Relaxed point defects in TlBiTe2 (R-3m)

Each is one defect in a periodic cell, named by the atoms that it adds and removes. Nearby atoms may have rearranged, and its site needn't be the most stable one. Unless it was free, the lattice is the bulk crystal's, which may come from another functional.

One Te vacancy (Bi12Te23Tl12, charge +2), relaxed in r2SCAN+rVV10:
47
Lattice="-9.0448 2.611 -7.8348 -2.2612 -9.1385 -7.8348 -11.306 1.3055 7.8348" pbc="T T T"
Bi -11.272 -3.754 -11.877
Te -6.796 -6.467 -10.036
Te -13.547 -2.608 -9.988
Te -8.988 -2.649 -10.037
Tl -18.062 -5.181 -7.871
Tl -9.15 -5.279 -7.805
Tl -13.516 -5.247 -7.795
Tl -4.553 -5.248 -7.841
Tl -11.266 -1.318 -7.84
Tl -6.817 -1.316 -7.84
Tl -9.078 2.601 -7.787
Te -4.539 -7.841 -5.663
Te -15.749 -3.962 -5.722
Te -6.858 -3.96 -5.718
Te -20.352 -3.919 -5.695
Te -13.589 -0.005 -5.652
Te -9.062 -0.006 -5.665
Te -9.031 -7.864 -5.629
Te -11.329 -3.891 -5.627
Bi -18.085 -2.611 -3.955
Bi -11.464 1.219 -4.009
Bi -6.638 1.236 -4.04
Bi -15.793 -6.504 -3.885
Bi -11.28 -6.515 -3.935
Bi -6.772 -6.52 -3.936
Bi -13.592 -2.66 -3.857
Bi -9.038 -2.608 -3.935
Bi -15.889 1.314 -3.853
Bi -4.553 -2.632 -3.827
Te -9.033 -5.214 -2.168
Te -6.767 -1.288 -2.153
Te -2.248 -1.298 -2.169
Te -13.544 -5.237 -2.149
Te -15.843 -1.316 -2.149
Te -11.285 -1.281 -2.137
Te -18.092 2.644 -2.136
Te -13.534 2.617 -2.141
Tl -6.811 -3.93 -0.057
Tl -13.531 0.025 -0.125
Tl -11.257 -3.919 -0.037
Tl -4.516 0.043 -0.004
Tl -9.037 0.075 0.036
Te -9.044 -2.513 2.111
Te -13.599 -2.623 2.168
Te -15.861 1.285 2.168
Te -11.356 1.274 2.165
Bi -11.263 -1.279 3.952

One Te vacancy (Bi12Te23Tl12, charge -2), relaxed in r2SCAN+rVV10:
47
Lattice="-9.0448 2.611 -7.8348 -2.2612 -9.1385 -7.8348 -11.306 1.3055 7.8348" pbc="T T T"
Bi -11.119 -4.177 -11.662
Te -6.804 -6.487 -9.99
Te -13.539 -2.715 -9.97
Te -9.006 -2.639 -9.983
Tl -12.79 -5.543 -8.586
Tl -9.093 -5.27 -7.992
Tl -18.069 -5.271 -7.835
Tl -4.527 -5.252 -7.764
Tl -11.355 -1.301 -7.813
Tl -6.8 -1.268 -7.755
Te -9.122 -7.861 -5.656
Te -15.833 -4.004 -5.699
Te -11.376 -3.973 -5.671
Te -6.904 -3.982 -5.693
Te -20.358 -3.94 -5.729
Te -4.521 -7.917 -5.597
Te -13.627 -0.033 -5.636
Te -9.125 0.03 -5.596
Bi -15.829 -6.545 -3.963
Bi -17.998 -2.561 -3.983
Bi -6.763 -6.562 -3.932
Bi -11.304 -6.52 -3.876
Bi -13.557 -2.581 -3.942
Bi -9.075 -2.576 -3.938
Bi -4.567 -2.603 -3.9
Bi -15.781 1.295 -3.939
Bi -7.035 1.64 -3.733
Bi -11.125 1.408 -3.542
Te -13.613 -5.237 -2.116
Te -9.06 -5.24 -2.112
Te -15.844 -1.319 -2.136
Te -11.302 -1.342 -2.094
Te -2.313 -1.333 -2.136
Te -6.877 -1.207 -2.147
Te -18.119 2.583 -2.128
Te -13.598 2.62 -2.093
Tl -8.991 0.769 -0.685
Tl -11.334 -3.891 0.005
Tl -6.709 -3.875 -0.021
Tl -13.567 0.002 0.037
Tl -4.544 -0.027 0.023
Tl -0.04 -0.027 -0.036
Te -9.127 -2.578 2.136
Te -15.883 1.206 2.249
Te -11.332 1.299 2.163
Te -13.682 -2.648 2.286
Bi -11.295 -1.288 3.871

One Te vacancy (Bi12Te23Tl12, charge -1, atomic moments summing to 0.6 μB), relaxed in r2SCAN+rVV10:
47
Lattice="-9.0448 2.611 -7.8348 -2.2612 -9.1385 -7.8348 -11.306 1.3055 7.8348" pbc="T T T"
Bi -11.218 -4.075 -11.764
Te -6.844 -6.489 -10.011
Te -13.557 -2.721 -9.97
Te -9.025 -2.673 -9.994
Tl -12.993 -5.492 -8.337
Tl -9.083 -5.271 -7.93
Tl -18.033 -5.283 -7.85
Tl -4.549 -5.249 -7.828
Tl -15.756 -1.265 -7.824
Tl -11.352 -1.322 -7.84
Tl -6.779 -1.286 -7.809
Te -15.796 -4 -5.703
Te -11.376 -3.96 -5.652
Te -6.892 -3.979 -5.704
Te -20.352 -3.933 -5.724
Te -9.112 -7.871 -5.644
Te -4.529 -7.884 -5.64
Te -13.598 -0.02 -5.641
Te -9.087 -0.004 -5.638
Bi -18.03 -2.581 -3.994
Bi -15.774 1.283 -3.951
Bi -15.845 -6.532 -3.932
Bi -11.318 -6.528 -3.872
Bi -6.785 -6.548 -3.919
Bi -13.563 -2.572 -3.942
Bi -9.076 -2.605 -3.919
Bi -4.554 -2.58 -3.889
Bi -7.059 1.528 -3.781
Bi -11.026 1.453 -3.691
Te -13.597 -5.226 -2.117
Te -9.048 -5.236 -2.114
Te -15.846 -1.322 -2.141
Te -11.264 -1.275 -2.109
Te -2.302 -1.324 -2.13
Te -6.885 -1.222 -2.148
Te -18.099 2.588 -2.128
Te -13.518 2.611 -2.119
Tl -9.014 0.628 -0.489
Tl -11.321 -3.859 -0.016
Tl -13.574 0.023 0
Tl -4.562 -0.016 -0.001
Te -9.097 -2.55 2.135
Te -11.346 1.28 2.203
Te -13.67 -2.669 2.291
Te -15.885 1.218 2.257
Bi -11.28 -1.306 3.915
Tl -11.315 1.292 7.795

One Tl vacancy (Bi12Te24Tl11, charge -1), relaxed in r2SCAN+rVV10:
47
Lattice="-9.0448 2.611 -7.8348 -2.2612 -9.1385 -7.8348 -11.306 1.3055 7.8348" pbc="T T T"
Bi -11.311 -3.93 -11.769
Te -11.29 -6.521 -9.995
Te -6.759 -6.521 -10.011
Te -13.539 -2.593 -9.995
Te -9.024 -2.597 -10.011
Tl -18.114 -5.213 -7.846
Tl -13.567 -5.217 -7.835
Tl -9.039 -5.225 -7.819
Tl -15.822 -1.307 -7.837
Tl -11.292 -1.28 -7.827
Tl -6.801 -1.275 -7.835
Te -4.496 -7.869 -5.692
Te -9.034 -7.848 -5.691
Te -20.414 -3.955 -5.71
Te -15.846 -3.925 -5.686
Te -11.312 -3.904 -5.688
Te -6.776 -3.912 -5.67
Te -13.57 -0.012 -5.692
Te -9.067 0.054 -5.698
Bi -6.728 -6.53 -3.965
Bi -18.16 -2.654 -3.967
Bi -9.018 -2.556 -3.971
Bi -15.81 -6.53 -3.913
Bi -11.279 -6.515 -3.907
Bi -13.584 -2.665 -3.871
Bi -4.444 -2.57 -3.879
Bi -15.874 1.31 -3.882
Bi -11.323 1.294 -3.937
Bi -6.795 1.306 -3.933
Te -9.026 -5.206 -2.157
Te -15.826 -1.304 -2.178
Te -11.284 -1.315 -2.16
Te -6.752 -1.292 -2.163
Te -13.564 2.632 -2.159
Te -18.104 2.651 -2.155
Te -13.533 -5.272 -2.147
Te -2.184 -1.265 -2.139
Tl -15.805 -3.947 -0.005
Tl -11.312 -3.945 -0.011
Tl -13.564 0.002 -0.021
Tl -9.04 -0.006 -0.002
Tl -4.488 -0.01 0.006
Te -9.057 -2.626 2.144
Te -11.307 1.305 2.144
Te -13.573 -2.62 2.161
Te -15.84 1.3 2.158
Bi -11.291 -1.291 3.922

One interstitial Te atom (Bi12Te25Tl12, charge -2), relaxed in r2SCAN+rVV10:
49
Lattice="-9.0448 2.611 -7.8348 -2.2612 -9.1385 -7.8348 -11.306 1.3055 7.8348" pbc="T T T"
Bi -11.319 -3.979 -11.541
Te -13.616 -2.557 -9.985
Te -6.705 -6.409 -9.933
Te -8.898 -2.596 -9.935
Te -11.384 -6.562 -9.739
Tl -11.305 -1.244 -7.911
Tl -4.281 -5.685 -7.807
Tl -13.626 -5.154 -7.841
Tl -9.028 -5.228 -7.843
Tl -18.183 -5.13 -7.797
Tl -15.831 -1.311 -7.798
Tl -7.095 -0.859 -7.801
Tl -9.09 2.585 -7.819
Te -11.244 -3.883 -5.854
Te -8.972 -7.83 -5.835
Te -15.827 -3.938 -5.721
Te -13.461 0.067 -5.738
Te -20.461 -3.98 -5.553
Te -4.53 -7.952 -5.459
Te -7.049 -4.094 -5.522
Te -9.161 0.066 -5.457
Bi -4.532 -2.613 -4.346
Bi -13.477 -2.632 -4.053
Bi -11.253 -6.507 -4.047
Bi -18.079 -2.606 -3.988
Bi -15.797 1.372 -4.024
Bi -15.832 -6.488 -3.876
Bi -6.841 -6.565 -3.829
Bi -9.089 -2.639 -3.85
Bi -11.355 1.284 -3.702
Bi -6.843 1.337 -3.701
Te -15.693 -1.258 -2.614
Te -13.406 -5.203 -2.267
Te -17.995 2.742 -2.251
Te -2.226 -1.286 -2.229
Te -9.061 -5.221 -2.122
Te -6.766 -1.364 -2.147
Te -11.362 -1.419 -2.046
Te -13.689 2.609 -2.015
Tl -4.466 -0.04 -0.09
Tl -13.352 0.118 -0.083
Tl -11.277 -4.038 0.042
Tl -9.027 -0.083 -0.008
Te -15.969 -1.358 0.505
Te -9.065 -2.603 2.122
Te -11.325 1.3 2.201
Te -13.374 -2.875 2.338
Te -15.964 1.625 2.338
Bi -11.274 -1.324 3.958

One interstitial Te atom (Bi12Te25Tl12, charge -1, atomic moments summing to 0.6 μB), relaxed in r2SCAN+rVV10:
49
Lattice="-9.0448 2.611 -7.8348 -2.2612 -9.1385 -7.8348 -11.306 1.3055 7.8348" pbc="T T T"
Tl -11.306 -6.526 -15.62
Bi -11.299 -3.92 -11.596
Te -6.628 -6.489 -10.041
Te -8.945 -2.498 -10.044
Te -13.555 -2.54 -9.905
Te -11.235 -6.483 -9.786
Tl -8.769 -5.062 -7.901
Tl -11.234 -1.184 -7.879
Tl -4.121 -5.909 -7.822
Tl -13.537 -5.17 -7.814
Tl -15.811 -1.296 -7.813
Tl -7.197 -0.638 -7.832
Tl -18.185 -5.183 -7.75
Te -8.875 -7.751 -5.843
Te -11.144 -3.813 -5.844
Te -15.802 -3.884 -5.741
Te -13.431 0.083 -5.681
Te -20.435 -3.963 -5.552
Te -4.552 -7.977 -5.387
Te -9.177 0.048 -5.383
Te -6.973 -4.03 -5.31
Bi -11.25 -6.494 -4.166
Bi -13.397 -2.616 -4.056
Bi -15.812 -6.507 -4.03
Bi -18.01 -2.562 -3.959
Bi -15.746 1.461 -4.05
Bi -4.529 -2.617 -3.91
Bi -6.776 1.319 -3.76
Bi -6.81 -6.635 -3.711
Bi -9.149 -2.58 -3.711
Bi -11.334 1.287 -3.613
Te -15.627 -1.187 -2.498
Te -13.394 -5.243 -2.394
Te -18.02 2.776 -2.383
Te -2.174 -1.26 -2.276
Te -9.133 -5.275 -2.112
Te -6.721 -1.328 -2.069
Te -11.424 -1.376 -1.922
Te -13.684 2.552 -1.919
Tl -4.381 0.005 -0.054
Te -16.895 -1.926 0.038
Tl -8.994 -0.002 0.02
Tl -11.316 -4.018 0.078
Tl -13.806 -0.138 0.133
Te -11.338 1.287 1.998
Te -8.999 -2.605 2.093
Te -13.575 -2.735 2.231
Te -15.945 1.355 2.232
Bi -11.272 -1.295 3.8

One interstitial Tl atom (Bi12Te24Tl13, charge +3), relaxed in r2SCAN+rVV10:
49
Lattice="-9.0448 2.611 -7.8348 -2.2612 -9.1385 -7.8348 -11.306 1.3055 7.8348" pbc="T T T"
Bi -11.325 -4.032 -11.638
Te -11.345 -6.565 -9.908
Te -6.787 -6.485 -9.937
Te -13.591 -2.688 -9.909
Te -9.007 -2.648 -9.927
Tl -18.07 -5.061 -7.886
Tl -9.087 -5.245 -7.799
Tl -11.292 -1.261 -7.836
Tl -13.676 -5.322 -7.683
Tl -15.818 -1.294 -7.75
Te -9.062 -7.829 -5.682
Te -4.493 -7.848 -5.672
Te -15.839 -3.852 -5.672
Te -11.311 -3.927 -5.686
Te -6.8 -3.929 -5.698
Te -13.557 0.008 -5.675
Te -9.046 0.038 -5.682
Te -20.444 -3.969 -5.624
Bi -6.785 -6.56 -4.019
Bi -9.069 -2.587 -4.028
Bi -11.297 1.315 -3.959
Bi -18.185 -2.663 -3.923
Bi -13.53 -2.573 -3.937
Bi -15.79 1.321 -3.933
Bi -11.207 -6.465 -3.826
Bi -15.815 -6.245 -3.774
Bi -6.878 1.325 -3.818
Bi -4.867 -2.841 -3.624
Te -2.225 -1.283 -2.25
Te -8.933 -5.151 -2.212
Te -15.836 -1.308 -2.227
Te -11.221 -1.327 -2.177
Te -13.551 2.69 -2.17
Te -13.499 -5.148 -2.119
Te -6.838 -1.307 -2.089
Te -17.998 2.635 -2.114
Tl -13.541 0.006 -0.597
Tl -15.776 -3.853 -0.007
Tl -11.175 -3.94 -0.04
Tl -18.006 0.014 -0.006
Tl -4.483 0.001 0.005
Tl -9.145 -0.06 0.135
Te -13.378 -2.897 2.128
Te -15.961 1.65 2.085
Te -9.005 -2.652 2.173
Te -11.259 1.305 2.238
Tl -13.826 -0.139 2.438
Bi -11.074 -1.436 4.076
Tl -11.335 1.3 7.767

One interstitial Bi atom (Bi13Te24Tl12, charge +2, atomic moments summing to 0.7 μB), relaxed in r2SCAN+rVV10:
49
Lattice="-9.0448 2.611 -7.8348 -2.2612 -9.1385 -7.8348 -11.306 1.3055 7.8348" pbc="T T T"
Bi -11.419 -4.051 -11.674
Te -6.803 -6.557 -10.04
Te -9.073 -2.614 -10.033
Te -11.35 -6.55 -9.904
Te -13.597 -2.637 -9.942
Tl -4.603 -5.609 -7.905
Tl -9.014 -5.21 -7.883
Tl -7.168 -1.164 -7.884
Tl -18.132 -5.191 -7.772
Tl -11.349 -1.301 -7.837
Tl -13.614 -5.23 -7.736
Tl -15.888 -1.335 -7.742
Te -9.049 -7.782 -5.722
Te -11.256 -3.955 -5.727
Te -15.846 -3.928 -5.661
Te -6.819 -3.932 -5.678
Te -13.577 0 -5.691
Te -4.554 -7.918 -5.649
Te -20.433 -3.962 -5.632
Te -9.152 0.018 -5.647
Bi -6.807 -6.483 -3.961
Bi -13.498 -2.654 -3.995
Bi -9.017 -2.655 -3.961
Bi -15.837 1.379 -3.984
Bi -15.784 -6.492 -3.887
Bi -11.213 -6.481 -3.906
Bi -18.186 -2.664 -3.927
Bi -11.419 1.251 -3.866
Bi -6.974 1.276 -3.84
Bi -4.571 -2.642 -3.653
Te -15.79 -1.291 -2.378
Te -13.523 -5.19 -2.178
Te -8.983 -5.189 -2.155
Te -11.248 -1.386 -2.185
Te -18.038 2.636 -2.174
Te -13.615 2.697 -2.176
Te -6.815 -1.317 -2.108
Te -2.229 -1.289 -2.14
Tl -12.891 0.374 -0.228
Tl -13.541 -7.817 -0.017
Tl -4.529 -0.032 -0.004
Tl -11.303 -3.971 0.053
Tl -9.065 -0.039 0.097
Bi -15.43 -1.074 0.636
Te -13.503 -2.735 2.242
Te -9.072 -2.623 2.175
Te -11.244 1.339 2.246
Te -15.905 1.417 2.246
Bi -11.254 -1.287 3.949

Te in place of one Tl atom (Bi12Te25Tl11, charge +1), relaxed in r2SCAN+rVV10:
48
Lattice="-9.0448 2.611 -7.8348 -2.2612 -9.1385 -7.8348 -11.306 1.3055 7.8348" pbc="T T T"
Bi -11.384 -3.892 -11.765
Te -8.996 -2.669 -10.06
Te -11.307 -6.511 -10.021
Te -6.791 -6.519 -10.026
Te -13.581 -2.579 -9.955
Tl -9.029 -5.226 -7.887
Tl -11.256 -1.425 -7.874
Tl -18.105 -5.213 -7.779
Tl -13.569 -5.248 -7.841
Tl -15.833 -1.314 -7.837
Tl -6.8 -1.298 -7.83
Te -20.589 -3.936 -5.858
Te -9.097 0.221 -5.871
Te -9.025 -7.82 -5.689
Te -11.303 -3.99 -5.658
Te -13.513 -0.119 -5.712
Te -4.68 -7.774 -5.613
Te -15.795 -3.998 -5.647
Te -6.793 -3.917 -5.635
Bi -13.502 -2.523 -3.985
Bi -15.826 1.338 -3.957
Bi -6.825 1.337 -3.988
Bi -11.283 -6.593 -3.895
Bi -6.791 -6.558 -3.873
Bi -9.105 -2.673 -3.874
Bi -17.973 -2.578 -3.937
Bi -4.636 -2.646 -3.903
Bi -11.319 1.367 -3.936
Bi -15.797 -6.57 -3.849
Te -15.821 -1.311 -2.201
Te -11.312 -1.235 -2.177
Te -6.817 -1.232 -2.187
Te -17.934 2.545 -2.223
Te -9.103 -5.091 -2.132
Te -13.588 2.594 -2.147
Te -2.033 -1.295 -1.987
Te -13.517 -5.485 -1.934
Tl -4.504 0.005 -0.072
Te -13.57 -7.827 -0.009
Tl -15.816 -3.926 -0.009
Tl -11.352 -3.799 0.033
Tl -13.583 0.006 0.046
Tl -9.044 0.024 0.007
Te -9.031 -2.645 2.12
Te -13.616 -2.559 2.22
Te -15.824 1.296 2.189
Te -11.308 1.287 2.187
Bi -11.229 -1.333 3.924

Tl in place of one Te atom (Bi12Te23Tl13, charge +1), relaxed in r2SCAN+rVV10:
48
Lattice="-9.0448 2.611 -7.8348 -2.2612 -9.1385 -7.8348 -11.306 1.3055 7.8348" pbc="T T T"
Bi -11.049 -3.788 -11.876
Tl -11.515 -6.712 -10.324
Te -6.702 -6.404 -10.035
Te -13.45 -2.701 -9.977
Te -8.906 -2.609 -10.035
Tl -9.086 -5.26 -7.98
Tl -18.106 -5.223 -7.857
Tl -13.454 -5.317 -7.845
Tl -9.088 2.586 -7.815
Tl -4.496 -5.302 -7.722
Tl -11.295 -1.256 -7.74
Tl -6.833 -1.237 -7.728
Te -15.764 -4.039 -5.776
Te -20.275 -3.869 -5.773
Te -13.814 -0.131 -5.767
Te -9.045 -7.835 -5.655
Te -6.871 -3.96 -5.715
Te -11.307 -3.914 -5.657
Te -4.432 -7.959 -5.5
Te -9.113 0.151 -5.482
Bi -17.97 -2.544 -3.979
Bi -6.562 1.486 -4.012
Bi -15.781 -6.55 -3.924
Bi -11.24 -6.489 -3.901
Bi -6.694 -6.513 -3.938
Bi -13.615 -2.701 -3.926
Bi -8.994 -2.534 -3.932
Bi -15.929 1.307 -3.922
Bi -4.575 -2.626 -3.818
Bi -11.675 1.111 -3.793
Te -13.57 -5.249 -2.151
Te -9.038 -5.217 -2.157
Te -11.309 -1.429 -2.132
Te -15.838 -1.312 -2.12
Te -2.283 -1.313 -2.143
Te -6.802 -1.15 -2.143
Te -18.114 2.631 -2.148
Te -13.69 2.676 -2.126
Tl -6.749 -3.902 -0.221
Tl -13.455 0.07 -0.118
Tl -11.316 -3.93 -0.035
Tl -9.089 0.116 0.023
Tl -4.469 -0.002 0.09
Te -9.118 -2.498 2.056
Te -13.677 -2.49 2.189
Te -15.758 1.123 2.164
Te -11.315 1.3 2.176
Bi -11.289 -1.249 3.923

Tl in place of one Te atom (Bi12Te23Tl13, charge +3), relaxed in r2SCAN+rVV10:
48
Lattice="-9.0448 2.611 -7.8348 -2.2612 -9.1385 -7.8348 -11.306 1.3055 7.8348" pbc="T T T"
Bi -11.247 -3.73 -11.91
Te -6.735 -6.561 -10.036
Te -13.514 -2.594 -10.002
Te -9.052 -2.561 -10.028
Tl -18.026 -5.185 -7.927
Tl -11.281 -1.286 -7.858
Tl -22.591 -5.202 -7.824
Tl -9.043 -5.229 -7.761
Tl -13.642 -4.854 -7.542
Te -13.705 -0.077 -5.806
Te -4.534 -7.781 -5.733
Te -20.324 -3.896 -5.689
Te -15.868 -3.872 -5.653
Te -6.796 -3.924 -5.693
Te -9.002 -0.02 -5.729
Te -8.982 -7.844 -5.64
Te -11.28 -3.853 -5.64
Bi -11.495 1.209 -4.332
Bi -6.584 1.249 -4.082
Bi -11.257 -6.502 -3.968
Bi -15.739 -6.505 -3.926
Bi -6.715 -6.491 -3.927
Bi -13.607 -2.632 -3.882
Bi -8.985 -2.563 -3.93
Bi -15.867 1.284 -3.874
Bi -18.159 -2.651 -3.806
Bi -4.504 -2.603 -3.843
Te -13.512 -5.209 -2.19
Te -9.021 -5.207 -2.207
Te -15.834 -1.308 -2.153
Te -6.743 -1.258 -2.175
Te -2.194 -1.263 -2.19
Te -11.25 -1.177 -2.193
Te -13.426 2.599 -2.188
Te -18.052 2.652 -2.184
Tl -10.17 1.959 -1.463
Tl -6.83 -3.935 -0.156
Tl -13.526 0.018 -0.155
Tl -11.24 -3.88 -0.095
Tl -15.814 -3.908 -0.042
Tl -18.078 0.001 -0.037
Tl -4.504 0.016 -0.023
Tl -8.783 -0.265 0.295
Te -13.571 -2.58 2.134
Te -15.802 1.279 2.124
Te -11.279 1.314 2.051
Te -9.021 -2.668 2.194
Bi -11.244 -1.242 3.917

Tl in place of one Te atom (Bi12Te23Tl13, charge -1), relaxed in r2SCAN+rVV10:
48
Lattice="-9.0448 2.611 -7.8348 -2.2612 -9.1385 -7.8348 -11.306 1.3055 7.8348" pbc="T T T"
Bi -11.104 -4.074 -11.878
Te -6.77 -6.502 -10.041
Te -13.472 -2.722 -10
Te -9.017 -2.63 -10.041
Tl -11.373 -6.585 -9.565
Tl -18.034 -5.314 -7.893
Tl -8.995 -5.226 -7.849
Tl -11.327 -1.283 -7.817
Tl -6.779 -1.288 -7.82
Tl -13.612 -5.244 -7.732
Te -20.304 -3.904 -5.848
Te -4.529 -7.856 -5.696
Te -9.07 -7.807 -5.696
Te -15.876 -3.96 -5.726
Te -11.292 -3.958 -5.704
Te -6.818 -3.932 -5.653
Te -13.625 -0.035 -5.742
Te -9.076 0.014 -5.684
Bi -13.523 -2.572 -3.994
Bi -15.772 1.312 -3.998
Bi -6.872 1.583 -3.976
Bi -15.866 -6.54 -3.943
Bi -11.28 -6.512 -3.903
Bi -6.715 -6.507 -3.907
Bi -18.044 -2.594 -3.92
Bi -4.582 -2.62 -3.869
Bi -9.003 -2.546 -3.911
Bi -11.144 1.417 -3.789
Te -13.592 -5.202 -2.206
Te -15.804 -1.293 -2.221
Te -11.305 -1.289 -2.194
Te -2.271 -1.311 -2.168
Te -6.836 -1.153 -2.172
Te -18.08 2.579 -2.203
Te -13.577 2.599 -2.203
Te -9.039 -5.219 -2.149
Tl -6.708 -3.878 -0.071
Tl -11.367 -3.826 -0.063
Tl -13.535 0.023 -0.051
Tl -15.827 -3.909 0.003
Tl -4.513 -0.032 0.016
Tl -9.085 -0.038 0.142
Te -9.121 -2.637 2.101
Te -13.697 -2.615 2.229
Te -15.862 1.182 2.2
Te -11.34 1.281 2.175
Bi -11.32 -1.335 3.905
Tl -11.322 1.3 7.749

Tl in place of one Te atom (Bi12Te23Tl13, charge -3), relaxed in r2SCAN+rVV10:
48
Lattice="-9.0448 2.611 -7.8348 -2.2612 -9.1385 -7.8348 -11.306 1.3055 7.8348" pbc="T T T"
Bi -11.346 -4.153 -11.504
Te -13.555 -2.532 -10.058
Te -6.733 -6.552 -9.998
Te -9.05 -2.548 -10.002
Tl -11.329 -6.539 -9.625
Tl -13.535 -5.204 -7.89
Tl -9.054 -5.229 -7.922
Tl -4.507 -5.256 -7.812
Tl -18.176 -5.21 -7.787
Tl -15.787 -1.284 -7.824
Tl -11.323 -1.272 -7.821
Tl -6.81 -1.275 -7.805
Te -6.797 -3.925 -5.761
Te -4.515 -7.862 -5.692
Te -9.065 -7.822 -5.723
Te -20.409 -3.951 -5.651
Te -15.906 -3.894 -5.687
Te -11.308 -3.94 -5.723
Te -13.583 -0.013 -5.716
Te -9.062 0.02 -5.689
Bi -4.48 -2.581 -4.084
Bi -15.88 -6.533 -4.001
Bi -13.545 -2.56 -3.966
Bi -9.028 -2.589 -3.953
Bi -15.773 1.294 -3.964
Bi -11.309 -6.527 -3.92
Bi -6.765 -6.534 -3.949
Bi -18.12 -2.622 -3.93
Bi -11.143 1.393 -3.709
Bi -7.004 1.402 -3.664
Te -13.555 -5.202 -2.202
Te -8.995 -5.195 -2.2
Te -15.782 -1.282 -2.194
Te -11.257 -1.342 -2.211
Te -6.707 -1.336 -2.226
Te -2.255 -1.304 -2.233
Te -18.069 2.605 -2.211
Te -13.578 2.659 -2.21
Tl -13.561 -0.005 0.047
Tl -9.03 0.026 -0.049
Tl -4.501 -0.022 0.013
Tl -11.336 -4.002 0.064
Te -13.529 -2.587 2.033
Te -15.78 1.322 2.037
Te -9.064 -2.685 2.144
Te -11.277 1.339 2.142
Bi -11.34 -1.345 3.824
Tl -11.305 1.305 7.819

Tl in place of one Te atom (Bi12Te23Tl13, charge +2, atomic moments summing to 0.5 μB), relaxed in r2SCAN+rVV10:
48
Lattice="-9.0448 2.611 -7.8348 -2.2612 -9.1385 -7.8348 -11.306 1.3055 7.8348" pbc="T T T"
Bi -11.21 -4.004 -11.814
Te -6.771 -6.521 -10.007
Te -13.518 -2.603 -10.033
Te -9.035 -2.605 -10.009
Tl -9.119 -5.27 -7.869
Tl -17.999 -5.22 -7.921
Tl -11.292 -1.309 -7.881
Tl -13.637 -4.839 -7.594
Te -4.511 -7.792 -5.757
Te -6.844 -3.948 -5.753
Te -13.67 -0.063 -5.796
Te -9.003 -0.011 -5.752
Te -20.292 -3.882 -5.728
Te -15.84 -3.88 -5.652
Te -9.002 -7.845 -5.643
Te -11.286 -3.869 -5.636
Bi -11.429 1.243 -4.329
Bi -11.263 -6.505 -3.956
Bi -6.801 1.423 -3.981
Bi -15.782 -6.527 -3.934
Bi -6.715 -6.496 -3.931
Bi -13.564 -2.618 -3.88
Bi -8.983 -2.566 -3.923
Bi -4.498 -2.597 -3.932
Bi -15.827 1.313 -3.878
Bi -18.124 -2.628 -3.797
Te -13.521 -5.202 -2.184
Te -9.009 -5.205 -2.2
Te -15.805 -1.292 -2.151
Te -6.75 -1.252 -2.198
Te -2.231 -1.288 -2.188
Te -11.23 -1.171 -2.182
Te -18.048 2.642 -2.186
Te -13.407 2.618 -2.175
Tl -10.006 2.063 -1.536
Tl -6.807 -3.924 -0.138
Tl -11.266 -3.841 -0.084
Tl -13.523 0.012 -0.06
Tl -13.524 -7.816 -0.035
Tl -15.806 -3.879 -0.041
Tl -18.039 0.008 -0.041
Tl -4.523 0.014 -0.045
Tl -8.78 -0.267 0.235
Te -11.298 1.313 2.122
Te -13.586 -2.7 2.222
Te -9.017 -2.639 2.192
Te -15.91 1.341 2.224
Bi -11.286 -1.269 3.898

Tl in place of one Te atom (Bi12Te23Tl13, charge -2, atomic moments summing to 0.6 μB), relaxed in r2SCAN+rVV10:
48
Lattice="-9.0448 2.611 -7.8348 -2.2612 -9.1385 -7.8348 -11.306 1.3055 7.8348" pbc="T T T"
Bi -11.222 -4.135 -11.666
Te -6.752 -6.519 -10.024
Te -13.515 -2.625 -10.025
Te -9.029 -2.593 -10.02
Tl -11.352 -6.545 -9.608
Tl -9.024 -5.229 -7.887
Tl -18.091 -5.276 -7.85
Tl -13.568 -5.235 -7.805
Tl -11.315 -1.285 -7.83
Te -4.526 -7.854 -5.696
Te -9.072 -7.811 -5.699
Te -11.3 -3.955 -5.704
Te -20.372 -3.934 -5.736
Te -15.893 -3.927 -5.711
Te -6.816 -3.934 -5.702
Te -13.601 -0.021 -5.728
Te -9.066 0.007 -5.69
Bi -15.88 -6.535 -3.976
Bi -13.529 -2.563 -3.984
Bi -4.525 -2.603 -3.985
Bi -15.767 1.307 -3.984
Bi -11.296 -6.521 -3.901
Bi -6.734 -6.519 -3.919
Bi -18.074 -2.602 -3.945
Bi -9.009 -2.567 -3.925
Bi -11.137 1.403 -3.763
Bi -6.951 1.501 -3.806
Te -13.584 -5.203 -2.201
Te -9.022 -5.209 -2.162
Te -15.797 -1.289 -2.217
Te -11.283 -1.314 -2.198
Te -2.269 -1.308 -2.2
Te -6.767 -1.248 -2.198
Te -18.078 2.584 -2.201
Te -13.572 2.62 -2.2
Tl -15.816 -3.908 0.007
Tl -11.359 -3.895 -0.006
Tl -6.721 -3.882 -0.036
Tl -18.079 0.016 0.015
Tl -13.565 -0.007 0.014
Tl -9.062 0.011 0.041
Tl -4.506 -0.012 0.005
Te -9.097 -2.655 2.117
Te -13.607 -2.609 2.133
Te -15.828 1.26 2.119
Te -11.311 1.309 2.16
Bi -11.335 -1.345 3.864
Tl -11.308 1.304 7.77
